Relaxed structures from a DFT study of Pt on Si's site next to interstitial O in Si (Fd-3m)

They can include metastable forms, forms that only their symmetry keeps from distorting, and reference structures, such as a clean host or a free molecule. Many lattices were held, and may come from another functional. Learned potentials proposed many of the starting structures, and made any amorphous part.

A supercell with the defect (1 O, 1 Pt and 63 Si atoms), relaxed in r2SCAN:
65
Lattice="10.8884 0 0 0 0 10.8885 0 -10.8885 0" pbc="T T T"
Si 0.698 -10.196 0.659
Si 6.145 -10.164 0.726
Si 3.387 -7.512 0.719
Si 8.861 -7.47 0.66
Si 0.658 -4.778 0.715
Si 6.123 -4.747 0.696
Si 3.423 -2.046 0.694
Si 8.889 -2.023 0.724
Si 10.199 -8.858 2.022
Si 7.499 -6.124 2.03
Si 2.044 -0.67 2.029
Si 4.76 -8.857 2.061
Si 2.009 -6.157 2.052
Si 4.775 -3.393 2.063
Si 10.198 -3.407 2.057
Si 7.498 -0.669 2.062
Si 3.418 -10.228 3.405
Si 8.853 -10.203 3.423
Si 0.65 -7.516 3.411
Si 6.147 -7.519 3.365
Si 3.385 -4.782 3.365
Si 8.828 -4.75 3.405
Si 0.646 -2.021 3.362
Si 6.132 -2.035 3.414
Si 2.018 -8.894 4.75
Si 4.757 -6.187 4.665
Si 10.16 -6.151 4.75
Si 1.976 -3.412 4.662
Si 7.48 -8.853 4.781
Si 7.482 -3.4 4.766
Si 4.766 -0.685 4.765
Si 10.203 -0.686 4.78
Si 6.114 -4.858 5.995
Si 3.304 -2.05 5.989
Si 6.118 -10.215 6.147
Si 3.405 -7.526 6.054
Si 0.639 -4.764 6.052
Si 8.842 -2.049 6.146
Si 0.683 -10.236 6.155
Si 8.818 -7.484 6.156
Si 4.447 -3.71 7.114
Si 2.052 -6.113 7.354
Si 4.75 -8.836 7.481
Si 10.238 -8.816 7.49
Si 7.438 -6.107 7.497
Si 10.22 -3.418 7.48
Si 2.059 -0.727 7.496
Si 7.535 -0.633 7.508
O 5.282 -2.866 8.236
Si 3.416 -10.223 8.842
Si 0.731 -7.436 8.823
Pt 3.329 -4.845 8.799
Si 8.833 -4.751 8.842
Si 8.887 -10.169 8.857
Si 6.04 -7.427 8.861
Si 0.74 -2.127 8.86
Si 6.28 -1.885 9.051
Si 2.058 -8.835 10.183
Si 7.469 -8.808 10.209
Si 10.222 -6.11 10.182
Si 10.246 -0.698 10.208
Si 4.659 -6.073 10.303
Si 2.098 -3.507 10.294
Si 7.558 -3.387 10.283
Si 4.782 -0.606 10.286

A supercell with the defect (1 O, 1 Pt and 63 Si atoms), relaxed in HSE06:
65
Lattice="10.8884 0 0 0 0 10.8885 0 -10.8885 0" pbc="T T T"
Si 0.698 -10.196 0.658
Si 6.145 -10.163 0.726
Si 3.384 -7.515 0.723
Si 8.862 -7.47 0.659
Si 0.655 -4.782 0.719
Si 6.124 -4.744 0.702
Si 3.426 -2.046 0.698
Si 8.889 -2.023 0.723
Si 10.199 -8.858 2.022
Si 7.5 -6.125 2.028
Si 2.044 -0.67 2.026
Si 4.76 -8.858 2.062
Si 2.008 -6.158 2.056
Si 4.777 -3.391 2.067
Si 10.197 -3.407 2.057
Si 7.499 -0.668 2.06
Si 3.415 -10.229 3.405
Si 8.853 -10.203 3.423
Si 0.649 -7.518 3.414
Si 6.148 -7.519 3.365
Si 3.385 -4.782 3.366
Si 8.828 -4.752 3.405
Si 0.645 -2.019 3.361
Si 6.134 -2.034 3.416
Si 2.017 -8.896 4.75
Si 4.758 -6.188 4.664
Si 10.159 -6.151 4.749
Si 1.975 -3.41 4.659
Si 7.48 -8.853 4.78
Si 7.484 -3.4 4.766
Si 4.767 -0.683 4.765
Si 10.203 -0.686 4.779
Si 3.407 -7.528 6.05
Si 6.115 -4.859 5.995
Si 0.637 -4.762 6.048
Si 3.301 -2.049 5.988
Si 6.119 -10.213 6.147
Si 8.844 -2.048 6.147
Si 0.68 -10.236 6.156
Si 8.818 -7.486 6.157
Si 4.447 -3.709 7.111
Si 2.056 -6.108 7.339
Si 4.75 -8.834 7.482
Si 10.24 -8.814 7.491
Si 7.439 -6.109 7.497
Si 10.222 -3.418 7.481
Si 2.058 -0.727 7.496
Si 7.534 -0.634 7.507
O 5.27 -2.869 8.243
Si 3.415 -10.221 8.842
Si 0.737 -7.43 8.818
Pt 3.328 -4.849 8.797
Si 8.834 -4.752 8.842
Si 8.887 -10.169 8.857
Si 6.035 -7.422 8.864
Si 0.746 -2.133 8.862
Si 6.274 -1.889 9.048
Si 2.056 -8.832 10.18
Si 7.468 -8.806 10.207
Si 10.223 -6.111 10.18
Si 10.249 -0.7 10.206
Si 4.657 -6.069 10.315
Si 2.103 -3.512 10.305
Si 7.558 -3.387 10.282
Si 4.782 -0.605 10.285

A supercell with the defect (1 O, 1 Pt and 63 Si atoms), relaxed in PBEsol:
65
Lattice="10.8884 0 0 0 0 10.8885 0 -10.8885 0" pbc="T T T"
Si 0.699 -10.195 0.655
Si 6.147 -10.163 0.729
Si 3.386 -7.518 0.724
Si 8.862 -7.469 0.656
Si 0.652 -4.78 0.72
Si 6.121 -4.749 0.691
Si 3.421 -2.048 0.689
Si 8.889 -2.02 0.726
Si 10.197 -8.86 2.018
Si 7.502 -6.122 2.027
Si 2.047 -0.667 2.026
Si 4.761 -8.86 2.065
Si 2.007 -6.16 2.052
Si 4.776 -3.393 2.06
Si 10.194 -3.405 2.061
Si 7.499 -0.668 2.066
Si 3.421 -10.231 3.409
Si 8.855 -10.201 3.426
Si 0.647 -7.52 3.411
Si 6.152 -7.52 3.362
Si 3.385 -4.781 3.361
Si 8.826 -4.747 3.409
Si 0.645 -2.015 3.359
Si 6.131 -2.036 3.414
Si 4.757 -6.187 4.66
Si 10.156 -6.155 4.75
Si 1.977 -3.41 4.656
Si 2.013 -8.898 4.751
Si 7.481 -8.851 4.784
Si 7.482 -3.398 4.769
Si 4.768 -0.686 4.769
Si 10.205 -0.685 4.783
Si 3.405 -7.527 6.049
Si 6.116 -4.86 5.993
Si 0.638 -4.762 6.046
Si 3.301 -2.049 5.989
Si 6.12 -10.213 6.147
Si 8.843 -2.047 6.146
Si 0.683 -10.239 6.163
Si 8.816 -7.484 6.163
Si 4.433 -3.726 7.112
Si 2.054 -6.109 7.35
Si 4.749 -8.834 7.479
Si 10.243 -8.812 7.493
Si 7.436 -6.107 7.502
Si 10.222 -3.418 7.478
Si 2.06 -0.73 7.502
Si 7.541 -0.627 7.507
O 5.287 -2.861 8.224
Si 3.417 -10.222 8.841
Si 0.739 -7.428 8.823
Pt 3.325 -4.85 8.805
Si 8.834 -4.75 8.841
Si 8.891 -10.164 8.861
Si 6.033 -7.425 8.864
Si 0.743 -2.134 8.864
Si 6.288 -1.878 9.053
Si 2.06 -8.833 10.18
Si 7.466 -8.806 10.207
Si 10.222 -6.108 10.18
Si 10.248 -0.701 10.206
Si 4.648 -6.076 10.304
Si 2.095 -3.519 10.296
Si 7.561 -3.388 10.284
Si 4.781 -0.604 10.286

A supercell with the defect (1 O, 1 Pt and 63 Si atoms), relaxed in RPBE:
65
Lattice="10.8884 0 0 0 0 10.8885 0 -10.8885 0" pbc="T T T"
Si 0.7 -10.194 0.657
Si 6.147 -10.163 0.728
Si 3.385 -7.517 0.723
Si 8.863 -7.468 0.657
Si 0.652 -4.781 0.72
Si 6.126 -4.745 0.698
Si 3.424 -2.044 0.694
Si 8.89 -2.019 0.725
Si 10.198 -8.859 2.02
Si 7.502 -6.123 2.029
Si 2.046 -0.667 2.028
Si 4.76 -8.861 2.064
Si 2.007 -6.16 2.053
Si 4.775 -3.392 2.064
Si 10.194 -3.407 2.06
Si 7.499 -0.668 2.064
Si 3.419 -10.23 3.409
Si 8.854 -10.201 3.425
Si 0.648 -7.519 3.413
Si 6.151 -7.521 3.361
Si 3.384 -4.782 3.363
Si 8.826 -4.748 3.408
Si 0.644 -2.016 3.358
Si 6.132 -2.035 3.416
Si 4.755 -6.191 4.658
Si 10.154 -6.154 4.749
Si 1.973 -3.411 4.656
Si 2.013 -8.899 4.75
Si 7.48 -8.852 4.782
Si 7.482 -3.399 4.769
Si 4.768 -0.685 4.77
Si 10.204 -0.686 4.782
Si 3.406 -7.531 6.048
Si 6.116 -4.866 5.989
Si 0.634 -4.762 6.045
Si 3.297 -2.048 5.985
Si 6.12 -10.212 6.149
Si 8.843 -2.047 6.148
Si 0.682 -10.239 6.161
Si 8.816 -7.485 6.161
Si 4.436 -3.725 7.1
Si 2.045 -6.119 7.337
Si 4.75 -8.833 7.483
Si 10.241 -8.813 7.492
Si 7.437 -6.108 7.501
Si 10.221 -3.417 7.481
Si 2.059 -0.729 7.5
Si 7.543 -0.624 7.507
O 5.295 -2.859 8.213
Si 3.417 -10.222 8.842
Si 0.736 -7.431 8.82
Pt 3.32 -4.855 8.805
Si 8.833 -4.751 8.841
Si 8.892 -10.164 8.861
Si 6.038 -7.425 8.867
Si 0.741 -2.129 8.866
Si 6.292 -1.874 9.053
Si 2.058 -8.833 10.179
Si 7.469 -8.807 10.208
Si 10.223 -6.109 10.179
Si 10.248 -0.698 10.207
Si 4.662 -6.079 10.314
Si 2.091 -3.505 10.305
Si 7.562 -3.387 10.285
Si 4.781 -0.603 10.287
